Relaxed surfaces of W14O43 (P-1)

Miller indices refer to the conventional cell with roughly a = 26.8 Å, b = 7.5 Å, c = 3.9 Å, alpha = 90.0°, beta = 90.3°, gamma = 97.9°. A slab's termination, or an adsorbate's site, needn't be the most stable one. Unless it was free, the lattice is the bulk crystal's, which may come from another functional.

A (001) slab with OH added as an adsorbate (HO87W28, net moment 1 μB), relaxed in r2SCAN with the first 64 atoms held:
116
Lattice="7.5095 0 0 -3.3556 26.7557 0 0 0 22.8869" pbc="T T F"
O 0.13 5.882 6.104
O 3.921 9.516 6.116
O 0.207 13.421 6.113
O 3.995 17.095 6.127
O 0.287 20.962 6.112
O 0.391 24.86 6.113
O 4.037 24.723 6.234
O 0.201 0.707 7.132
W 0.129 5.948 7.787
W 3.907 9.444 7.797
W 0.204 13.495 7.794
W 3.985 17.018 7.808
W 0.283 21.041 7.792
W 0.34 24.825 7.793
W 4.077 24.591 7.91
O 3.776 0.07 8.045
O 0.089 3.893 8.048
O 5.659 2.032 8.144
O 2.041 5.772 8.084
O 5.727 5.792 8.084
O 3.896 7.602 8.059
O 0.158 7.764 8.059
O 2.003 9.569 8.086
O 5.836 9.565 8.098
O 0.184 11.485 8.129
O 3.945 11.452 8.129
O 2.117 13.362 8.1
O 5.805 13.358 8.096
O 3.982 15.171 8.07
O 0.223 15.325 8.066
O -1.601 17.134 8.117
O 2.083 17.119 8.108
O 0.272 19.029 8.124
O -1.629 20.899 8.105
O 2.199 20.931 8.108
O 4.081 22.736 8.129
O 0.286 22.872 8.054
O -1.517 24.782 8.116
O 4.012 19.013 8.161
O 2.177 24.713 8.223
O 2.008 2.086 8.28
O 3.883 3.856 8.251
O 4.049 26.623 8.266
W 0.019 2.143 8.436
W 3.884 5.668 8.536
W 0.155 9.709 8.519
W 3.959 13.244 8.523
W 0.233 17.254 8.534
W 4.038 20.811 8.547
W 3.804 1.825 8.573
O 0.122 5.86 10.114
O 3.918 9.489 10.13
O 0.198 13.433 10.143
O 3.995 17.045 10.148
O 0.277 20.946 10.137
O 0.272 24.986 10.11
O 0.034 2.013 10.18
O 3.881 5.765 10.249
O 0.163 9.666 10.239
O 3.96 13.278 10.244
O 4.124 24.698 10.207
O 3.886 1.724 10.276
O 0.239 17.222 10.257
O 4.036 20.85 10.273
W 0.139 5.984 11.833
W 0.279 21.107 11.838
W 3.927 9.499 11.852
W 0.199 13.502 11.862
W 3.995 17.004 11.867
O 0.337 22.882 11.945
W 4.17 24.535 11.917
W 0.435 25 11.908
O -1.556 24.782 12.143
O 2.267 24.867 12.069
O 3.74 0.066 12.196
O 1.915 2.014 12.161
O 0.133 7.753 12.194
O 0.223 15.27 12.242
O 0.03 0.039 12.291
O 5.707 1.967 12.251
O 3.849 3.886 12.262
O 0.062 4.077 12.341
O 1.952 5.831 12.263
O 5.785 5.858 12.286
O 3.871 7.709 12.288
O 2.066 9.612 12.28
O 5.756 9.59 12.266
O 3.931 11.396 12.299
O 2.038 13.342 12.29
O -1.648 13.36 12.293
O 3.964 15.215 12.263
O -1.682 17.121 12.295
O 2.164 17.147 12.295
O 4.031 18.938 12.328
O 0.25 19.105 12.345
O 2.122 20.915 12.321
O -1.553 20.956 12.315
O 4.048 22.796 12.28
O 0.166 11.568 12.351
W 3.815 1.96 12.543
W 0.072 2.272 12.505
W 3.899 5.733 12.581
W 0.177 9.749 12.588
W 3.953 13.244 12.591
W 0.24 17.307 12.595
W 4.028 20.752 12.59
O 4.088 26.079 13.405
O 0.365 24.69 13.824
O 3.765 1.927 14.225
O 0.111 2.085 14.178
O 3.873 5.749 14.262
O 0.159 9.629 14.268
O 3.951 13.288 14.273
O 0.241 17.199 14.277
O 4.041 20.844 14.272
H -0.407 24.39 14.307
